Relaxed point defects in Dy2Ge2O7 (Fd-3m)

Each is one defect in a periodic cell, named by the atoms that it adds and removes. Nearby atoms may have rearranged, and its site needn't be the most stable one. Unless it was free, the lattice is the bulk crystal's, which may come from another functional.

O in place of one Ge atom (Dy16Ge15O57, charge -6), loosely relaxed in r2SCAN:
88
Lattice="0 9.9095 0 -9.9095 0 0 0 0 9.9095" pbc="T T T"
Dy -5.083 0.052 0.039
Ge -4.923 4.97 0.034
Dy -9.87 4.808 0.064
O -6.179 3.728 0.794
O -1.325 8.605 0.818
O -3.776 1.25 1.248
O -8.657 6.124 1.25
O -6.697 1.276 1.283
O -8.629 3.206 1.285
O -3.724 4.214 1.297
O -5.693 6.187 1.291
O -1.748 6.19 1.289
O -0.923 1.342 1.363
O -3.702 8.156 1.352
O -8.556 8.979 1.362
O -1.185 3.803 1.781
O -6.103 8.721 1.776
Dy -0.072 7.512 2.265
Dy -2.404 9.855 2.305
Dy -4.916 2.504 2.505
Ge -0.027 2.469 2.477
Dy -7.406 4.983 2.51
Ge -2.456 5.001 2.5
Ge -4.919 7.451 2.518
Ge -7.434 9.883 2.474
O -8.62 1.288 3.206
O -3.728 6.181 3.317
O -1.22 8.67 3.603
O -6.177 0.789 3.736
O -9.119 3.735 3.735
O -3.213 3.732 3.728
O -6.186 6.7 3.74
O -1.181 1.777 3.817
O -6.15 3.755 3.76
O -1.227 5.756 3.775
O -8.129 8.728 3.817
O -4.174 8.678 3.808
O -3.718 1.286 4.225
O -8.622 6.191 4.22
Dy -9.839 0.037 4.794
Ge -4.94 0.03 4.994
Dy -7.4 2.504 4.994
Ge -2.458 2.522 4.99
Ge -9.883 4.99 4.977
Dy -4.908 5.012 5.012
Ge -7.422 7.456 5.01
Dy -2.388 7.536 5.019
O -1.239 3.815 5.737
O -6.156 8.686 5.761
O -8.662 1.244 6.13
O -5.699 1.294 6.193
O -1.759 1.387 6.231
O -3.732 3.317 6.19
O -8.627 4.218 6.197
O -6.612 6.188 6.196
O -3.673 6.241 6.241
O -0.758 6.257 6.239
O -8.656 8.158 6.206
O -1.142 8.946 6.156
O -3.708 9.158 6.266
O -6.181 3.725 6.706
Ge -2.358 9.842 7.424
Dy -0.031 2.322 7.512
Ge -4.907 2.49 7.462
Ge -7.399 4.984 7.463
Dy -2.394 5.006 7.524
Dy -4.895 7.524 7.534
Dy -7.646 9.842 7.533
Ge -0.068 7.433 7.556
O -1.804 8.1 8.052
O -3.713 1.264 8.167
O -8.587 6.185 8.182
O -1.285 0.829 8.575
O -9.07 8.571 8.628
O -6.098 1.772 8.731
O -1.232 3.62 8.688
O -8.137 3.8 8.729
O -4.157 3.763 8.688
O -6.117 5.735 8.685
O -6.292 8.687 8.682
O -1.042 6.223 8.846
O -3.692 8.784 8.909
O -8.558 1.352 8.988
O -3.66 6.213 9.151
Dy -2.371 2.253 9.845
Ge -2.439 7.522 9.805
Ge -7.436 2.467 9.889
Dy -7.587 7.515 9.889

O in place of one Ge atom (Dy16Ge15O57, charge +3, atomic moments summing to 0.8 μB), loosely relaxed in r2SCAN:
88
Lattice="0 9.9095 0 -9.9095 0 0 0 0 9.9095" pbc="T T T"
Dy -7.362 7.36 0.025
Ge -7.382 2.522 0.055
Dy -2.543 2.559 0.056
O -1.164 8.739 0.527
O -6.177 3.733 0.805
O -6.681 1.228 1.235
O -3.747 1.235 1.239
O -8.681 3.228 1.232
O -3.698 4.216 1.229
O -8.675 6.165 1.236
O -5.699 6.212 1.224
O -1.71 6.273 1.233
O -3.651 8.202 1.231
O -0.965 1.364 1.4
O -8.517 8.948 1.364
O -1.218 3.768 1.734
O -6.162 8.686 1.733
Ge -7.392 0.048 2.529
Ge -9.864 2.526 2.523
Dy -4.949 2.49 2.496
Dy -7.418 4.965 2.496
Ge -2.481 4.971 2.489
Ge -4.947 7.422 2.488
Dy -2.558 0.038 2.565
Dy -9.859 7.368 2.564
O -8.683 1.231 3.231
O -3.718 6.193 3.236
O -6.181 0.798 3.736
O -9.113 3.73 3.733
O -6.196 3.716 3.724
O -3.244 3.712 3.713
O -1.235 5.711 3.705
O -6.201 6.667 3.713
O -4.209 8.673 3.703
O -1.245 8.666 3.667
O -1.224 1.734 3.757
O -8.179 8.693 3.768
O -3.701 1.223 4.219
O -8.685 6.211 4.217
Ge -0.007 4.943 4.944
Dy -2.497 7.407 4.918
Ge -4.973 9.902 4.948
Dy -7.42 2.487 4.971
Ge -2.487 2.487 4.97
Dy -4.961 4.949 4.957
Ge -7.423 7.427 4.971
Dy -0.013 9.889 4.964
O -1.238 3.702 5.708
O -6.209 8.673 5.715
O -8.677 1.233 6.17
O -5.696 1.221 6.219
O -3.718 3.233 6.197
O -8.688 4.21 6.214
O -6.677 6.19 6.194
O -3.718 6.189 6.19
O -0.797 6.152 6.158
O -3.758 9.111 6.153
O -1.713 1.228 6.267
O -8.683 8.195 6.264
O -1.278 8.633 6.642
O -6.198 3.707 6.674
Dy -7.363 0.041 7.373
Ge -4.941 2.481 7.433
Dy -9.877 2.554 7.358
Dy -2.503 4.917 7.413
Ge -7.424 4.961 7.426
Ge -0.075 7.35 7.357
Dy -4.994 7.406 7.407
Ge -2.564 9.831 7.351
O -3.642 1.226 8.207
O -8.684 6.248 8.202
O -1.279 6.635 8.638
O -3.276 8.628 8.634
O -1.18 0.529 8.747
O -6.151 1.729 8.696
O -8.178 3.745 8.69
O -4.201 3.698 8.68
O -1.245 3.662 8.669
O -6.21 5.702 8.675
O -9.338 8.709 8.702
O -6.24 8.666 8.666
O -8.544 1.386 8.955
O -3.759 6.15 9.116
O -0.367 9.559 9.568
Ge -2.566 7.346 9.835
Ge -4.97 4.94 9.906
Dy -0.019 4.958 9.898
Dy -4.953 9.9 9.895

O in place of one Ge atom (Dy16Ge15O57, charge +1, atomic moments summing to 0.9 μB), loosely relaxed in r2SCAN:
88
Lattice="0 9.9095 0 -9.9095 0 0 0 0 9.9095" pbc="T T T"
Dy -2.48 2.529 0.093
Dy -7.385 7.414 0.061
O -1.186 8.727 0.523
O -6.202 3.709 0.768
O -6.688 1.225 1.229
O -3.757 1.239 1.245
O -8.687 3.224 1.229
O -3.708 4.205 1.233
O -8.672 6.163 1.242
O -5.707 6.203 1.229
O -1.713 6.281 1.235
O -3.64 8.201 1.23
O -0.968 1.366 1.374
O -8.539 8.945 1.374
O -1.216 3.806 1.729
O -6.129 8.69 1.727
Ge -7.422 0.025 2.494
Dy -2.484 0.104 2.549
Ge -9.906 2.48 2.484
Dy -4.983 2.481 2.467
Dy -7.435 4.925 2.464
Ge -2.48 4.973 2.488
Ge -4.941 7.431 2.485
Dy -9.831 7.407 2.553
O -8.685 1.227 3.228
O -3.724 6.189 3.237
O -6.192 0.786 3.72
O -9.134 3.714 3.715
O -6.196 3.717 3.718
O -3.238 3.709 3.715
O -1.242 5.716 3.714
O -6.203 6.669 3.709
O -4.2 8.673 3.708
O -1.243 8.669 3.669
O -1.212 1.729 3.816
O -8.181 8.693 3.792
O -3.704 1.228 4.217
O -8.684 6.203 4.212
Ge -0.008 4.927 4.945
Dy -2.503 7.409 4.902
Ge -4.981 9.903 4.945
Dy -7.432 2.48 4.952
Ge -2.469 2.482 4.986
Dy -4.961 4.945 4.954
Ge -7.427 7.437 4.977
Dy -0.011 9.906 4.972
O -1.244 3.713 5.724
O -6.199 8.665 5.715
O -8.67 1.239 6.153
O -5.703 1.23 6.214
O -3.72 3.231 6.194
O -8.678 4.203 6.21
O -6.676 6.187 6.188
O -3.72 6.187 6.192
O -0.792 6.154 6.156
O -3.757 9.115 6.153
O -1.705 1.219 6.283
O -8.692 8.198 6.259
O -1.29 8.621 6.631
O -6.198 3.708 6.684
Ge -2.56 9.832 7.35
Ge -4.928 2.476 7.443
Dy -2.492 4.893 7.408
Ge -7.429 4.977 7.437
Dy -5.016 7.416 7.402
Ge -0.073 7.355 7.352
Dy -7.409 0.109 7.485
Dy -9.796 2.51 7.479
O -3.62 1.222 8.208
O -8.683 6.277 8.198
O -1.289 6.628 8.626
O -3.285 8.617 8.622
O -1.203 0.521 8.731
O -6.074 1.723 8.712
O -4.184 3.709 8.671
O -1.239 3.668 8.679
O -8.186 3.835 8.71
O -6.197 5.723 8.666
O -9.331 8.675 8.693
O -6.235 8.67 8.675
O -8.549 1.361 8.935
O -3.76 6.148 9.119
O -0.376 9.562 9.572
Ge -2.569 7.343 9.835
Ge -7.451 2.462 9.885
Ge -4.979 4.93 9.901
Dy -0.006 4.969 9.897
Dy -4.938 9.908 9.893

O in place of one Ge atom (Dy16Ge15O57, charge -1, atomic moments summing to 0.9 μB), loosely relaxed in r2SCAN:
88
Lattice="0 9.9095 0 -9.9095 0 0 0 0 9.9095" pbc="T T T"
Dy -2.447 2.527 0.13
Dy -7.476 7.518 0.058
O -1.375 8.872 0.574
O -6.197 3.691 0.768
O -6.702 1.211 1.219
O -3.772 1.243 1.247
O -8.687 3.214 1.227
O -3.706 4.214 1.245
O -8.667 6.152 1.233
O -5.705 6.182 1.239
O -3.671 8.19 1.225
O -1.7 6.321 1.25
O -1.024 1.414 1.414
O -8.601 8.928 1.354
O -1.191 3.873 1.732
O -6.108 8.698 1.714
Dy -7.427 4.922 2.444
Ge -7.469 9.871 2.443
Dy -2.442 0.127 2.524
Dy -5.005 2.457 2.472
Ge -0.027 2.479 2.481
Ge -2.465 4.997 2.488
Ge -4.938 7.44 2.464
Dy -9.801 7.457 2.52
O -8.691 1.219 3.22
O -3.715 6.2 3.247
O -6.202 0.764 3.699
O -9.148 3.707 3.712
O -6.204 3.712 3.722
O -3.228 3.714 3.714
O -1.247 5.732 3.742
O -6.191 6.664 3.697
O -4.194 8.666 3.715
O -1.239 8.673 3.671
O -8.164 8.699 3.799
O -1.193 1.729 3.87
O -3.711 1.245 4.215
O -8.664 6.181 4.178
Dy -7.435 2.45 4.942
Dy -4.952 4.94 4.941
Dy -2.482 7.429 4.92
Ge -4.978 9.9 4.939
Ge -2.467 2.486 4.996
Ge -0.002 4.938 4.952
Ge -7.414 7.424 4.956
Dy -9.907 9.887 4.963
O -1.253 3.736 5.738
O -6.174 8.641 5.719
O -3.725 9.13 6.148
O -8.672 1.222 6.16
O -5.706 1.233 6.188
O -3.716 3.244 6.203
O -8.67 4.165 6.193
O -6.664 6.165 6.174
O -3.709 6.183 6.183
O -0.77 6.177 6.181
O -8.687 8.151 6.152
O -1.709 1.245 6.307
O -6.195 3.693 6.669
O -1.245 8.657 6.665
Ge -4.94 2.463 7.445
Ge -7.421 4.944 7.432
Dy -2.479 4.915 7.421
Ge -9.905 7.388 7.389
Dy -5.006 7.4 7.41
Ge -2.541 9.85 7.384
Dy -7.468 0.045 7.515
Dy -9.818 2.466 7.497
O -3.676 1.222 8.19
O -8.69 6.146 8.156
O -8.995 8.54 8.541
O -6.178 5.708 8.648
O -3.3 8.611 8.61
O -6.103 1.708 8.704
O -4.193 3.714 8.667
O -1.241 3.675 8.679
O -8.171 3.786 8.707
O -1.242 6.668 8.663
O -6.187 8.662 8.671
O -1.344 0.616 8.82
O -8.584 1.334 8.943
O -3.725 6.149 9.132
O -0.551 9.64 9.652
Ge -7.463 2.436 9.878
Ge -4.977 4.936 9.904
Dy -9.905 4.97 9.889
Ge -2.543 7.381 9.85
Dy -4.93 9.892 9.895

O in place of one Ge atom (Dy16Ge15O57, charge -3, atomic moments summing to 0.9 μB), loosely relaxed in r2SCAN:
88
Lattice="0 9.9095 0 -9.9095 0 0 0 0 9.9095" pbc="T T T"
Dy -4.999 0.008 -0.001
Dy -9.906 4.949 0.017
Ge -4.94 4.957 0.014
Ge -2.458 7.444 0.032
Dy -7.499 7.553 0.032
Dy -2.357 2.391 0.063
Ge -7.384 2.562 0.09
O -6.158 3.735 0.808
O -1.34 8.584 0.884
O -3.758 1.226 1.235
O -1.735 6.133 1.219
O -8.671 6.198 1.233
O -3.788 8.167 1.197
O -6.662 1.26 1.266
O -8.633 3.329 1.339
O -3.723 4.19 1.272
O -5.717 6.181 1.256
O -8.555 9.028 1.317
O -0.966 1.345 1.427
O -6.131 8.699 1.748
O -1.2 3.79 1.759
Dy -0.001 7.595 2.319
Dy -2.387 9.871 2.35
Dy -4.935 2.459 2.513
Ge -0.043 2.474 2.51
Dy -7.461 4.989 2.508
Ge -2.469 4.962 2.488
Ge -4.948 7.432 2.47
Ge -7.45 9.88 2.477
O -8.677 1.24 3.237
O -3.719 6.191 3.253
O -6.199 0.749 3.72
O -6.203 3.716 3.723
O -3.247 3.714 3.736
O -6.189 6.653 3.715
O -4.179 8.645 3.728
O -1.241 8.665 3.728
O -1.2 1.75 3.845
O -9.166 3.701 3.762
O -1.271 5.705 3.764
O -8.174 8.691 3.781
O -3.742 1.255 4.194
O -8.658 6.149 4.189
Dy -0.033 0.005 4.947
Ge -7.445 7.391 4.932
Dy -2.459 7.428 4.947
Ge -4.938 9.893 4.935
Dy -7.481 2.483 4.952
Ge -2.494 2.468 4.978
Dy -4.959 4.94 4.961
Ge -0.015 4.944 4.975
O -6.15 8.6 5.685
O -1.271 3.715 5.769
O -8.698 8.132 6.115
O -8.677 1.222 6.158
O -5.75 1.217 6.169
O -1.773 1.191 6.153
O -3.747 3.218 6.214
O -8.67 4.174 6.193
O -6.671 6.166 6.198
O -3.703 6.17 6.191
O -0.778 6.185 6.205
O -3.719 9.124 6.195
O -6.21 3.695 6.663
O -1.229 8.676 6.699
Dy -7.391 9.741 7.252
Ge -7.448 4.925 7.446
Ge -9.908 7.41 7.438
Ge -2.515 0.012 7.465
Dy -0.107 2.32 7.491
Ge -5.018 2.451 7.454
Dy -2.48 4.919 7.461
Dy -4.92 7.384 7.484
O -3.909 1.156 8.176
O -8.716 6.083 8.18
O -1.464 0.949 8.601
O -8.935 8.472 8.555
O -6.16 8.655 8.642
O -8.818 0.716 8.653
O -6.325 1.707 8.681
O -8.175 3.695 8.701
O -4.23 3.697 8.676
O -1.232 3.731 8.688
O -6.178 5.689 8.662
O -1.245 6.66 8.676
O -3.252 8.642 8.668
O -3.706 6.173 9.148
O -9.007 1.598 9.665

O in place of one Ge atom (Dy16Ge15O57, charge -5, atomic moments summing to 0.9 μB), loosely relaxed in r2SCAN:
88
Lattice="0 9.9095 0 -9.9095 0 0 0 0 9.9095" pbc="T T T"
Dy -4.956 0.021 0.015
Dy -2.322 2.266 0.008
Ge -4.933 4.949 0.043
Dy -7.503 7.518 0.023
Dy -9.891 4.875 0.053
Ge -2.463 7.447 0.053
O -6.182 3.707 0.803
O -1.328 8.587 0.864
O -6.644 1.241 1.247
O -8.628 6.127 1.23
O -3.727 1.224 1.284
O -8.656 3.217 1.277
O -3.717 4.192 1.295
O -1.739 6.136 1.276
O -5.695 6.173 1.301
O -3.729 8.154 1.321
O -8.523 8.99 1.334
O -0.917 1.318 1.438
O -1.19 3.778 1.789
O -6.072 8.696 1.762
Dy -0.029 7.512 2.249
Ge -7.385 9.874 2.437
Dy -2.374 9.857 2.401
Dy -4.921 2.478 2.5
Ge -0.021 2.464 2.516
Dy -7.415 4.949 2.496
Ge -2.453 4.975 2.526
Ge -4.914 7.43 2.541
O -8.587 1.271 3.197
O -3.71 6.177 3.301
O -1.152 8.61 3.625
O -6.17 0.768 3.731
O -9.113 3.709 3.74
O -3.229 3.712 3.723
O -8.078 8.648 3.741
O -6.158 3.729 3.76
O -1.21 5.746 3.751
O -6.167 6.67 3.756
O -4.16 8.659 3.83
O -1.157 1.735 3.918
O -3.713 1.267 4.247
O -8.596 6.149 4.212
Dy -9.659 9.878 4.712
Ge -4.965 0.018 5.007
Dy -7.402 2.511 5.037
Ge -2.491 2.538 5.01
Ge -9.883 4.968 4.965
Dy -4.914 5.021 4.977
Ge -7.425 7.423 4.996
Dy -2.332 7.59 5.116
O -1.265 3.836 5.707
O -6.223 8.677 5.762
O -1.408 9.484 5.932
O -8.77 8.166 6.131
O -8.682 1.223 6.153
O -5.72 1.298 6.196
O -3.828 3.391 6.171
O -8.634 4.18 6.203
O -6.649 6.205 6.241
O -3.675 6.245 6.22
O -0.682 6.174 6.233
O -3.842 9.185 6.343
O -2.01 1.706 6.517
O -6.217 3.718 6.715
O -1.62 8.111 7.288
Ge -2.482 0.079 7.449
Dy -0.067 2.318 7.512
Ge -4.939 2.504 7.47
Ge -7.411 4.938 7.479
Dy -2.444 4.954 7.47
Ge -9.848 7.35 7.543
Dy -4.909 7.482 7.506
Dy -7.62 9.901 7.599
O -8.64 6.102 8.225
O -3.81 1.235 8.276
O -1.304 0.794 8.619
O -8.989 8.524 8.608
O -6.146 1.754 8.715
O -1.232 3.687 8.712
O -8.161 3.783 8.747
O -4.168 3.754 8.686
O -6.147 5.719 8.696
O -6.199 8.696 8.695
O -1.155 6.499 8.842
O -3.35 8.724 8.819
O -8.599 1.35 9.019
O -3.699 6.207 9.175
Ge -7.454 2.454 9.898

Dy in place of one O atom (Dy17Ge16O55, charge +1), loosely relaxed in r2SCAN:
88
Lattice="0 9.9095 0 -9.9095 0 0 0 0 9.9095" pbc="T T T"
Dy -2.497 2.495 0.043
Ge -4.905 4.944 0.026
Dy -0.05 4.979 0.043
Dy -7.289 0.231 0.228
Ge -7.476 2.768 0.244
O -1.387 8.689 0.718
O -6.143 3.836 0.909
O -8.894 9.039 1.146
O -3.844 1.222 1.221
O -8.658 6.214 1.24
O -5.685 6.192 1.222
O -3.64 8.113 1.207
O -0.789 1.257 1.258
O -3.686 4.207 1.264
O -1.676 6.182 1.251
O -8.791 3.468 1.381
O -6.06 8.669 1.447
O -1.317 3.716 1.759
Dy -9.891 7.508 2.435
Ge -4.964 7.477 2.403
Dy -2.497 0.043 2.493
Ge -0.077 2.545 2.545
Ge -2.484 4.998 2.51
Dy -4.847 2.574 2.574
Dy -7.474 5.038 2.586
Ge -7.477 0.244 2.769
O -3.741 6.222 3.236
O -8.792 1.381 3.468
O -4.215 8.726 3.643
O -1.316 1.758 3.716
O -6.209 3.745 3.746
O -1.266 5.743 3.743
O -6.214 6.731 3.667
O -8.194 8.742 3.75
O -1.246 8.706 3.695
O -6.143 0.909 3.834
O -9.191 3.787 3.786
O -3.268 3.753 3.753
O -3.687 1.264 4.206
O -8.694 6.241 4.199
Ge -4.905 0.026 4.943
Ge -7.431 7.432 4.928
Dy -2.462 7.419 4.911
Dy -0.05 0.044 4.979
Ge -2.484 2.51 4.997
Dy -7.474 2.586 5.038
Dy -4.941 4.963 4.964
Ge -0.03 4.984 4.984
O -1.267 3.744 5.742
O -6.144 8.641 5.666
O -3.691 9.128 6.134
O -8.659 1.241 6.214
O -5.686 1.222 6.191
O -1.678 1.251 6.181
O -3.741 3.236 6.222
O -8.693 4.2 6.241
O -6.655 6.162 6.161
O -3.675 6.177 6.176
O -0.763 6.204 6.205
O -8.635 8.173 6.173
O -1.199 8.667 6.622
O -6.213 3.668 6.73
Dy -7.33 9.832 7.193
Ge -2.441 9.885 7.331
Ge -7.431 4.928 7.432
Dy -2.461 4.911 7.419
Ge -9.878 7.419 7.418
Dy -4.959 7.363 7.361
Dy -9.893 2.435 7.507
Ge -4.963 2.403 7.477
O -3.641 1.206 8.112
O -8.635 6.174 8.173
O -3.151 8.506 8.505
O -6.143 5.667 8.641
O -9.154 8.629 8.624
O -6.163 8.648 8.648
O -1.386 0.72 8.686
O -6.061 1.449 8.667
O -4.214 3.643 8.726
O -1.246 3.695 8.707
O -8.192 3.752 8.743
O -1.198 6.623 8.667
O -8.895 1.15 9.04
O -3.69 6.134 9.128
Dy -4.508 9.687 9.688
Dy -7.329 7.194 9.831
Ge -0.186 9.833 9.832
Ge -2.44 7.331 9.885

Dy in place of one O atom (Dy17Ge16O55, charge +3), loosely relaxed in r2SCAN:
88
Lattice="0 9.9095 0 -9.9095 0 0 0 0 9.9095" pbc="T T T"
Dy -7.406 0.034 0.03
Ge -0.252 0.04 0.038
Dy -2.507 2.534 0.048
Ge -4.887 4.922 0.007
Ge -7.481 2.703 0.131
Dy -0.064 4.975 0.061
O -6.165 3.763 0.849
O -1.345 8.678 0.763
O -3.814 1.23 1.228
O -8.652 6.239 1.225
O -5.688 6.205 1.191
O -3.715 8.139 1.186
O -0.891 1.292 1.291
O -8.738 3.376 1.337
O -3.697 4.205 1.264
O -1.699 6.197 1.259
O -8.906 9.275 1.385
O -6.227 8.785 1.593
O -1.279 3.748 1.754
Ge -4.959 7.452 2.437
Dy -2.507 0.049 2.532
Ge -0.067 2.536 2.535
Ge -2.481 4.994 2.512
Dy -9.902 7.478 2.471
Dy -4.868 2.558 2.557
Dy -7.486 4.996 2.562
Ge -7.484 0.123 2.705
O -3.734 6.217 3.233
O -8.736 1.335 3.373
O -6.215 6.698 3.645
O -4.208 8.711 3.638
O -1.278 1.755 3.746
O -6.213 3.733 3.732
O -3.254 3.739 3.739
O -1.251 5.744 3.738
O -1.242 8.703 3.711
O -6.165 0.847 3.757
O -9.187 3.763 3.764
O -8.181 8.714 3.771
O -3.698 1.265 4.203
O -8.687 6.215 4.191
Ge -4.887 0.007 4.92
Dy -4.936 4.946 4.946
Ge -7.421 7.385 4.917
Dy -2.434 7.407 4.924
Dy -0.065 0.062 4.974
Ge -2.481 2.512 4.993
Dy -7.486 2.563 4.993
Ge -0.025 4.981 4.981
O -6.11 8.602 5.621
O -1.251 3.738 5.743
O -3.675 9.122 6.141
O -8.652 1.226 6.237
O -5.687 1.191 6.2
O -1.698 1.258 6.194
O -3.734 3.234 6.216
O -8.686 4.189 6.216
O -6.638 6.155 6.157
O -3.667 6.163 6.162
O -0.745 6.214 6.214
O -8.619 8.156 6.188
O -6.214 3.644 6.698
O -1.165 8.693 6.666
Dy -7.294 9.753 7.048
Ge -2.443 9.896 7.35
Ge -7.421 4.914 7.386
Dy -2.435 4.924 7.407
Ge -9.87 7.444 7.445
Dy -4.891 7.367 7.366
Ge -4.959 2.437 7.451
Dy -9.902 2.471 7.478
O -3.712 1.187 8.134
O -8.621 6.186 8.156
O -6.11 5.621 8.602
O -6.154 8.641 8.64
O -3.145 8.557 8.556
O -1.346 0.764 8.676
O -4.208 3.64 8.71
O -1.24 3.712 8.703
O -8.178 3.768 8.717
O -1.166 6.667 8.693
O -9.084 8.734 8.735
O -6.22 1.588 8.78
O -3.675 6.143 9.122
O -8.909 1.384 9.272
Dy -4.523 9.733 9.727
Dy -7.297 7.049 9.751
Ge -2.443 7.352 9.896

Dy in place of one O atom (Dy17Ge16O55, charge +5), loosely relaxed in r2SCAN:
88
Lattice="0 9.9095 0 -9.9095 0 0 0 0 9.9095" pbc="T T T"
Dy -7.482 0.031 0.032
Ge -0.285 0.046 0.046
Dy -2.509 2.539 0.035
Dy -0.103 4.998 0.047
O -6.184 3.723 0.808
O -1.335 8.666 0.781
O -3.802 1.24 1.239
O -8.661 6.214 1.226
O -5.686 6.222 1.2
O -3.747 8.145 1.199
O -0.892 1.283 1.283
O -8.623 3.273 1.299
O -3.698 4.206 1.26
O -1.717 6.196 1.252
O -8.872 9.304 1.494
O -1.228 3.742 1.722
O -6.286 8.99 1.656
Dy -2.509 0.035 2.538
Ge -0.031 2.499 2.498
Ge -2.45 4.971 2.498
Ge -4.899 7.394 2.484
Dy -0.031 7.425 2.482
Dy -4.804 2.581 2.581
Dy -7.476 4.97 2.55
Ge -7.51 9.802 2.852
O -8.622 1.3 3.27
O -3.709 6.18 3.252
O -6.221 6.713 3.635
O -6.183 0.808 3.722
O -1.228 1.722 3.742
O -9.17 3.718 3.717
O -6.184 3.731 3.731
O -3.206 3.72 3.72
O -1.231 5.727 3.72
O -4.198 8.689 3.658
O -1.25 8.686 3.717
O -8.278 8.606 3.874
O -3.698 1.261 4.206
O -8.663 6.159 4.2
Dy -4.913 4.947 4.947
Dy -2.436 7.396 4.936
Ge -4.883 9.908 4.927
Dy -0.103 0.047 4.998
Ge -2.45 2.499 4.97
Dy -7.476 2.551 4.969
Ge -0.013 4.953 4.952
Ge -7.425 7.331 4.959
O -6.134 8.614 5.615
O -1.23 3.72 5.726
O -8.662 1.227 6.214
O -5.685 1.2 6.222
O -1.717 1.252 6.196
O -3.708 3.253 6.18
O -8.663 4.2 6.159
O -6.599 6.157 6.157
O -3.687 6.182 6.182
O -0.755 6.194 6.194
O -8.615 8.134 6.241
O -3.684 9.121 6.158
O -6.221 3.636 6.713
O -1.165 8.696 6.683
Dy -7.314 9.756 7.039
Ge -7.425 4.959 7.33
Ge -4.899 2.484 7.393
Dy -0.031 2.483 7.425
Dy -2.436 4.937 7.395
Ge -9.898 7.411 7.41
Dy -4.883 7.393 7.392
Ge -2.457 9.899 7.362
O -3.747 1.199 8.144
O -8.616 6.241 8.133
O -8.278 3.874 8.606
O -6.134 5.614 8.613
O -3.154 8.586 8.585
O -1.334 0.781 8.665
O -4.197 3.659 8.688
O -1.25 3.717 8.686
O -1.166 6.684 8.695
O -6.202 8.68 8.679
O -9.06 8.818 8.817
O -6.286 1.656 8.99
O -3.684 6.159 9.121
O -8.871 1.494 9.304
Ge -7.51 2.853 9.802
Dy -7.315 7.038 9.755
Dy -4.545 9.761 9.76
Ge -4.883 4.928 9.907
Ge -2.457 7.363 9.898

Dy in place of one O atom (Dy17Ge16O55, charge -1), loosely relaxed in r2SCAN:
88
Lattice="0 9.9095 0 -9.9095 0 0 0 0 9.9095" pbc="T T T"
Dy -2.542 2.501 0.02
Dy -0.079 4.901 0.03
Ge -4.926 4.973 0.019
Ge -2.411 7.382 -0.001
Dy -7.511 0.141 0.141
Ge -0.183 0.103 0.102
Ge -7.48 2.697 0.171
O -1.286 8.689 0.784
O -6.163 3.816 0.887
O -3.85 1.234 1.231
O -8.702 6.014 1.223
O -5.703 6.228 1.217
O -3.592 8.137 1.242
O -3.715 4.225 1.267
O -1.694 6.187 1.253
O -8.491 8.472 1.318
O -1.049 1.366 1.365
O -8.836 3.374 1.352
O -5.922 8.826 1.534
O -1.322 3.781 1.78
Dy -9.879 7.413 2.426
Ge -4.961 7.508 2.408
Dy -2.542 0.023 2.5
Ge -2.505 5.012 2.516
Dy -4.866 2.56 2.56
Ge -0.115 2.556 2.556
Dy -7.467 4.997 2.555
Ge -7.477 0.168 2.696
O -3.757 6.227 3.248
O -8.836 1.352 3.374
O -6.19 3.747 3.746
O -6.226 6.731 3.651
O -4.196 8.702 3.707
O -1.267 8.657 3.656
O -6.162 0.886 3.813
O -1.322 1.78 3.78
O -9.196 3.786 3.783
O -3.294 3.751 3.751
O -1.297 5.735 3.775
O -8.174 8.8 3.847
O -3.714 1.267 4.223
O -8.684 6.224 4.191
Dy -0.074 0.03 4.904
Ge -7.427 7.437 4.923
Dy -2.465 7.437 4.938
Ge -4.925 0.019 4.972
Ge -2.505 2.516 5.012
Dy -7.468 2.554 4.992
Dy -4.952 4.974 4.974
Ge -0.033 4.991 4.99
O -1.298 3.777 5.733
O -6.115 8.608 5.675
O -8.7 1.225 6.016
O -8.664 8.147 6.139
O -5.701 1.22 6.222
O -1.695 1.253 6.187
O -3.756 3.249 6.227
O -8.684 4.19 6.223
O -6.655 6.157 6.156
O -3.695 6.195 6.195
O -0.763 6.216 6.216
O -3.684 9.152 6.181
O -6.226 3.651 6.73
O -1.193 8.68 6.65
Dy -7.452 9.839 7.182
Ge -2.411 0 7.381
Dy -9.882 2.428 7.411
Ge -7.427 4.922 7.436
Dy -2.464 4.938 7.436
Ge -9.851 7.44 7.439
Dy -4.983 7.397 7.395
Ge -4.962 2.407 7.505
O -3.592 1.243 8.137
O -8.666 6.138 8.143
O -8.498 1.322 8.476
O -6.115 5.674 8.605
O -9.014 8.603 8.602
O -3.138 8.58 8.58
O -1.287 0.783 8.689
O -4.2 3.704 8.704
O -1.268 3.655 8.656
O -1.193 6.651 8.68
O -6.214 8.65 8.656
O -5.928 1.52 8.811
O -8.174 3.85 8.802
O -3.683 6.18 9.151
Dy -4.611 9.728 9.729
Dy -7.458 7.175 9.83
